Relaxed structures from a DFT study of Al(C2H5)(CH3O) adsorbed on Al-terminated Al3Ta(110)

They can include metastable forms and reference structures, such as a clean host or a free molecule. Learned potentials proposed many of the starting structures, and made any amorphous part.

A slab (Al67C3H8OTa18), relaxed in rev-vdW-DF2 with the first 48 atoms held:
97
Lattice="10.8783 0 0 -2.7196 12.8247 0 0 0 25" pbc="T T F"
Al 1.36 2.138 6
Al 4.079 2.138 6
Al 6.799 2.138 6
Al 9.518 2.138 6
Al -1.36 6.412 6
Al 1.36 6.412 6
Al 4.079 6.412 6
Al 6.799 6.412 6
Al -1.36 10.687 6
Al 1.36 10.687 6
Al 4.079 10.687 6
Al 6.799 10.687 6
Al 0 0 7.36
Ta 2.72 0 7.36
Al 5.439 0 7.36
Ta 8.159 0 7.36
Ta 0 4.275 7.36
Al 2.72 4.275 7.36
Ta 5.439 4.275 7.36
Al 8.159 4.275 7.36
Al 0 8.55 7.36
Ta 2.72 8.55 7.36
Al 5.439 8.55 7.36
Ta 8.159 8.55 7.36
Al 1.36 2.138 8.72
Al 4.079 2.138 8.72
Al 6.799 2.138 8.72
Al 9.518 2.138 8.72
Al -1.36 6.412 8.72
Al 1.36 6.412 8.72
Al 4.079 6.412 8.72
Al 6.799 6.412 8.72
Al -1.36 10.687 8.72
Al 1.36 10.687 8.72
Al 4.079 10.687 8.72
Al 6.799 10.687 8.72
Ta 0 0 10.079
Al 2.72 0 10.079
Ta 5.439 0 10.079
Al 8.159 0 10.079
Al 0 4.275 10.079
Ta 2.72 4.275 10.079
Al 5.439 4.275 10.079
Ta 8.159 4.275 10.079
Ta 0 8.55 10.079
Al 2.72 8.55 10.079
Ta 5.439 8.55 10.079
Al 8.159 8.55 10.079
Al 1.357 2.142 11.395
Al 4.077 2.133 11.415
Al 6.797 2.138 11.417
Al 9.514 2.142 11.414
Al -1.36 6.409 11.413
Al 1.358 6.415 11.417
Al 4.083 6.412 11.414
Al 6.799 6.407 11.411
Al -1.357 10.691 11.388
Al 1.359 10.685 11.431
Al 4.076 10.684 11.398
Al 6.797 10.686 11.41
Ta 8.153 0.002 12.783
Ta -0.005 4.28 12.786
Ta 5.438 4.276 12.787
Ta 8.161 8.542 12.784
Ta 2.729 8.559 12.791
Ta -0.016 12.812 12.821
Al 10.849 0.018 12.969
Al 2.718 4.29 13.019
Al 8.155 4.276 13.011
Al 5.449 8.536 12.995
Al 0.011 8.561 13.019
Al 2.721 12.796 12.978
Al 1.33 2.175 14.013
Al 4.095 2.164 14.05
Al -1.421 10.659 13.985
Al 4.126 10.665 14.013
Al 6.795 2.133 14.061
Al 9.501 2.144 14.055
Al -1.357 6.414 14.053
Al 1.362 6.421 14.059
Al 4.077 6.419 14.055
Al 6.797 6.409 14.052
Al 6.791 10.686 14.053
Al 1.435 10.635 14.153
Al 0.018 12.665 15.517
O 1.151 11.241 15.927
H 1.048 0.992 17.051
C 1.871 10.894 17.122
H 2.868 11.361 17.111
C 2.055 0.573 17.227
H 3.091 2.513 17.177
H 1.985 9.801 17.173
C 2.962 1.649 17.852
H -0.813 12.566 17.94
H 1.309 11.247 17.998
H 3.972 1.263 18.068
H 2.553 2.039 18.798

A slab (Al67C3H8OTa18), relaxed in rev-vdW-DF2 with the first 48 atoms held:
97
Lattice="10.8783 0 0 -2.7196 12.8247 0 0 0 25" pbc="T T F"
Al 1.36 2.138 6
Al 4.079 2.138 6
Al 6.799 2.138 6
Al 9.518 2.138 6
Al -1.36 6.412 6
Al 1.36 6.412 6
Al 4.079 6.412 6
Al 6.799 6.412 6
Al -1.36 10.687 6
Al 1.36 10.687 6
Al 4.079 10.687 6
Al 6.799 10.687 6
Al 0 0 7.36
Ta 2.72 0 7.36
Al 5.439 0 7.36
Ta 8.159 0 7.36
Ta 0 4.275 7.36
Al 2.72 4.275 7.36
Ta 5.439 4.275 7.36
Al 8.159 4.275 7.36
Al 0 8.55 7.36
Ta 2.72 8.55 7.36
Al 5.439 8.55 7.36
Ta 8.159 8.55 7.36
Al 1.36 2.138 8.72
Al 4.079 2.138 8.72
Al 6.799 2.138 8.72
Al 9.518 2.138 8.72
Al -1.36 6.412 8.72
Al 1.36 6.412 8.72
Al 4.079 6.412 8.72
Al 6.799 6.412 8.72
Al -1.36 10.687 8.72
Al 1.36 10.687 8.72
Al 4.079 10.687 8.72
Al 6.799 10.687 8.72
Ta 0 0 10.079
Al 2.72 0 10.079
Ta 5.439 0 10.079
Al 8.159 0 10.079
Al 0 4.275 10.079
Ta 2.72 4.275 10.079
Al 5.439 4.275 10.079
Ta 8.159 4.275 10.079
Ta 0 8.55 10.079
Al 2.72 8.55 10.079
Ta 5.439 8.55 10.079
Al 8.159 8.55 10.079
Al 1.358 2.14 11.384
Al 4.08 2.137 11.41
Al 6.801 2.134 11.398
Al 9.521 2.135 11.431
Al -1.358 6.407 11.422
Al 1.361 6.417 11.395
Al 4.084 6.417 11.415
Al 6.801 6.413 11.416
Al -1.363 10.685 11.417
Al 1.36 10.685 11.411
Al 4.079 10.686 11.412
Al 6.799 10.687 11.417
Ta 8.149 0.007 12.794
Ta 0.017 4.261 12.818
Ta 5.446 4.278 12.783
Ta 2.724 8.558 12.785
Ta 8.159 8.551 12.787
Ta -0.003 12.822 12.782
Al 10.87 0.011 13.02
Al 8.158 4.247 12.972
Al 2.749 4.292 12.975
Al 0 8.563 13.017
Al 5.444 8.553 13.014
Al 2.709 12.813 12.994
Al 1.417 2.118 13.979
Al 6.754 2.116 14.014
Al 1.392 6.452 14.013
Al 4.087 2.136 14.05
Al 4.095 6.42 14.059
Al 6.8 6.407 14.062
Al 9.502 6.444 14.065
Al -1.365 10.69 14.058
Al 1.358 10.688 14.053
Al 4.084 10.696 14.05
Al 6.799 10.694 14.059
Al 9.448 2.087 14.152
Al -0.072 4.163 15.512
O 9.727 2.699 15.925
H 2.773 3.995 16.806
H 8.966 1.191 17.136
C 9.061 2.287 17.131
H 1.053 5.844 17.104
H 8.057 2.737 17.182
C 0.76 4.784 17.201
C 1.992 3.939 17.583
H 1.738 2.873 17.704
H 9.653 2.609 17.999
H 0.015 4.762 18.017
H 2.45 4.274 18.528

A slab (Al67C3H8OTa18), relaxed in rev-vdW-DF2 with the first 48 atoms held:
97
Lattice="10.8783 0 0 -2.7196 12.8247 0 0 0 25" pbc="T T F"
Al 1.36 2.138 6
Al 4.079 2.138 6
Al 6.799 2.138 6
Al 9.518 2.138 6
Al -1.36 6.412 6
Al 1.36 6.412 6
Al 4.079 6.412 6
Al 6.799 6.412 6
Al -1.36 10.687 6
Al 1.36 10.687 6
Al 4.079 10.687 6
Al 6.799 10.687 6
Al 0 0 7.36
Ta 2.72 0 7.36
Al 5.439 0 7.36
Ta 8.159 0 7.36
Ta 0 4.275 7.36
Al 2.72 4.275 7.36
Ta 5.439 4.275 7.36
Al 8.159 4.275 7.36
Al 0 8.55 7.36
Ta 2.72 8.55 7.36
Al 5.439 8.55 7.36
Ta 8.159 8.55 7.36
Al 1.36 2.138 8.72
Al 4.079 2.138 8.72
Al 6.799 2.138 8.72
Al 9.518 2.138 8.72
Al -1.36 6.412 8.72
Al 1.36 6.412 8.72
Al 4.079 6.412 8.72
Al 6.799 6.412 8.72
Al -1.36 10.687 8.72
Al 1.36 10.687 8.72
Al 4.079 10.687 8.72
Al 6.799 10.687 8.72
Ta 0 0 10.079
Al 2.72 0 10.079
Ta 5.439 0 10.079
Al 8.159 0 10.079
Al 0 4.275 10.079
Ta 2.72 4.275 10.079
Al 5.439 4.275 10.079
Ta 8.159 4.275 10.079
Ta 0 8.55 10.079
Al 2.72 8.55 10.079
Ta 5.439 8.55 10.079
Al 8.159 8.55 10.079
Al 1.357 2.142 11.394
Al 4.077 2.134 11.415
Al 6.797 2.138 11.417
Al 9.513 2.142 11.414
Al 1.358 6.415 11.417
Al 4.082 6.412 11.415
Al 6.799 6.407 11.411
Al 9.518 6.41 11.413
Al -1.357 10.691 11.388
Al 1.358 10.685 11.432
Al 4.076 10.684 11.398
Al 6.796 10.686 11.41
Ta 8.152 0.002 12.783
Ta -0.006 4.281 12.785
Ta 5.437 4.276 12.787
Ta 8.16 8.542 12.784
Ta 2.728 8.559 12.791
Ta -0.017 12.813 12.819
Al 10.848 0.017 12.969
Al 2.717 4.291 13.019
Al 8.154 4.276 13.011
Al 5.448 8.537 12.995
Al 0.01 8.562 13.02
Al 2.72 12.796 12.978
Al 1.328 2.175 14.011
Al 4.094 2.164 14.049
Al -1.422 10.659 13.985
Al 4.124 10.666 14.013
Al 6.794 2.133 14.062
Al 9.5 2.144 14.055
Al -1.358 6.415 14.053
Al 1.361 6.421 14.059
Al 4.076 6.42 14.055
Al 6.796 6.409 14.052
Al 6.789 10.686 14.053
Al 1.433 10.638 14.156
Al 0.007 12.668 15.515
O 1.149 11.255 15.929
H 0.962 0.892 17.025
H 2.867 2.587 17.096
C 1.87 10.919 17.126
H 2.895 11.322 17.073
C 2.003 0.568 17.211
H 1.917 9.826 17.23
C 2.811 1.739 17.801
H -0.793 12.574 17.95
H 3.849 1.45 18.032
H 1.352 11.351 17.993
H 2.365 2.125 18.732

A slab (Al67C3H8OTa18), relaxed in rev-vdW-DF2 with the first 48 atoms held:
97
Lattice="10.8783 0 0 -2.7196 12.8247 0 0 0 25" pbc="T T F"
Al 1.36 2.138 6
Al 4.079 2.138 6
Al 6.799 2.138 6
Al 9.518 2.138 6
Al -1.36 6.412 6
Al 1.36 6.412 6
Al 4.079 6.412 6
Al 6.799 6.412 6
Al -1.36 10.687 6
Al 1.36 10.687 6
Al 4.079 10.687 6
Al 6.799 10.687 6
Al 0 0 7.36
Ta 2.72 0 7.36
Al 5.439 0 7.36
Ta 8.159 0 7.36
Ta 0 4.275 7.36
Al 2.72 4.275 7.36
Ta 5.439 4.275 7.36
Al 8.159 4.275 7.36
Al 0 8.55 7.36
Ta 2.72 8.55 7.36
Al 5.439 8.55 7.36
Ta 8.159 8.55 7.36
Al 1.36 2.138 8.72
Al 4.079 2.138 8.72
Al 6.799 2.138 8.72
Al 9.518 2.138 8.72
Al -1.36 6.412 8.72
Al 1.36 6.412 8.72
Al 4.079 6.412 8.72
Al 6.799 6.412 8.72
Al -1.36 10.687 8.72
Al 1.36 10.687 8.72
Al 4.079 10.687 8.72
Al 6.799 10.687 8.72
Ta 0 0 10.079
Al 2.72 0 10.079
Ta 5.439 0 10.079
Al 8.159 0 10.079
Al 0 4.275 10.079
Ta 2.72 4.275 10.079
Al 5.439 4.275 10.079
Ta 8.159 4.275 10.079
Ta 0 8.55 10.079
Al 2.72 8.55 10.079
Ta 5.439 8.55 10.079
Al 8.159 8.55 10.079
Al 1.362 2.134 11.395
Al 4.081 2.136 11.429
Al 6.797 2.141 11.39
Al 9.519 2.136 11.412
Al -1.355 6.417 11.41
Al 1.363 6.414 11.417
Al 4.081 6.407 11.422
Al 6.801 6.416 11.392
Al -1.361 10.686 11.411
Al 1.36 10.687 11.416
Al 4.077 10.686 11.418
Al 6.799 10.685 11.411
Ta 2.708 0.005 12.789
Ta 0.007 4.278 12.784
Ta 5.456 4.261 12.835
Ta 2.72 8.55 12.787
Ta 8.164 8.555 12.782
Ta 5.435 12.821 12.782
Al 5.431 0.008 13.015
Al 2.718 4.246 12.976
Al 8.189 4.292 12.976
Al 0.006 8.556 13.011
Al 5.439 8.564 13.016
Al 8.145 12.81 12.994
Al 1.308 2.113 14.008
Al 6.858 2.116 13.991
Al -1.341 6.425 14.046
Al 6.83 6.453 14.006
Al -1.357 10.693 14.049
Al 4 2.071 14.142
Al 9.524 2.136 14.055
Al 1.361 6.408 14.062
Al 4.062 6.444 14.062
Al 1.358 10.695 14.059
Al 4.074 10.69 14.058
Al 6.798 10.685 14.054
Al 5.334 4.124 15.538
O 4.25 2.653 15.919
H 7.913 5.58 16.893
H 6.616 6.79 16.854
H 3.314 1.177 17.04
C 3.538 2.252 17.102
H 2.594 2.813 17.185
C 5.927 4.757 17.321
C 6.967 5.88 17.373
H 6.307 3.869 17.861
H 5.016 5.063 17.872
H 4.161 2.449 17.985
H 7.21 6.183 18.405

A slab (Al67C3H8OTa18), relaxed in rev-vdW-DF2 with the first 48 atoms held:
97
Lattice="10.8783 0 0 -2.7196 12.8247 0 0 0 25" pbc="T T F"
Al 1.36 2.138 6
Al 4.079 2.138 6
Al 6.799 2.138 6
Al 9.518 2.138 6
Al -1.36 6.412 6
Al 1.36 6.412 6
Al 4.079 6.412 6
Al 6.799 6.412 6
Al -1.36 10.687 6
Al 1.36 10.687 6
Al 4.079 10.687 6
Al 6.799 10.687 6
Al 0 0 7.36
Ta 2.72 0 7.36
Al 5.439 0 7.36
Ta 8.159 0 7.36
Ta 0 4.275 7.36
Al 2.72 4.275 7.36
Ta 5.439 4.275 7.36
Al 8.159 4.275 7.36
Al 0 8.55 7.36
Ta 2.72 8.55 7.36
Al 5.439 8.55 7.36
Ta 8.159 8.55 7.36
Al 1.36 2.138 8.72
Al 4.079 2.138 8.72
Al 6.799 2.138 8.72
Al 9.518 2.138 8.72
Al -1.36 6.412 8.72
Al 1.36 6.412 8.72
Al 4.079 6.412 8.72
Al 6.799 6.412 8.72
Al -1.36 10.687 8.72
Al 1.36 10.687 8.72
Al 4.079 10.687 8.72
Al 6.799 10.687 8.72
Ta 0 0 10.079
Al 2.72 0 10.079
Ta 5.439 0 10.079
Al 8.159 0 10.079
Al 0 4.275 10.079
Ta 2.72 4.275 10.079
Al 5.439 4.275 10.079
Ta 8.159 4.275 10.079
Ta 0 8.55 10.079
Al 2.72 8.55 10.079
Ta 5.439 8.55 10.079
Al 8.159 8.55 10.079
Al 1.357 2.136 11.41
Al 4.082 2.14 11.385
Al 6.798 2.135 11.43
Al 9.515 2.134 11.398
Al 1.355 6.417 11.416
Al 4.076 6.417 11.394
Al 6.797 6.408 11.421
Al 9.517 6.413 11.416
Al -1.359 10.682 11.411
Al 1.36 10.685 11.413
Al 4.078 10.69 11.417
Al 6.802 10.687 11.414
Ta 8.168 0.011 12.791
Ta -0.006 4.277 12.783
Ta 5.422 4.263 12.82
Ta 2.715 8.557 12.785
Ta 8.159 8.553 12.786
Ta 0.003 12.818 12.785
Al 5.449 0.012 13.019
Al 8.16 4.248 12.974
Al 2.69 4.292 12.974
Al -0.004 8.551 13.012
Al 5.439 8.566 13.019
Al -2.71 12.812 12.994
Al 1.352 2.135 14.049
Al 4.022 2.116 13.979
Al 9.563 2.117 14.013
Al 4.049 6.451 14.012
Al 1.344 6.419 14.059
Al 6.818 6.446 14.062
Al 9.516 6.408 14.063
Al -1.362 10.685 14.052
Al 1.363 10.69 14.053
Al 4.083 10.697 14.059
Al 6.797 10.695 14.055
Al 6.868 2.09 14.152
Al 5.511 4.164 15.514
O 6.591 2.7 15.927
H 2.627 4.164 16.7
H 7.391 1.207 17.129
C 7.28 2.301 17.124
H 4.463 5.881 17.115
H 8.278 2.766 17.16
C 4.672 4.799 17.195
C 3.366 4.043 17.509
H 3.536 2.96 17.628
H 6.697 2.616 18
H 5.382 4.701 18.036
H 2.892 4.401 18.438
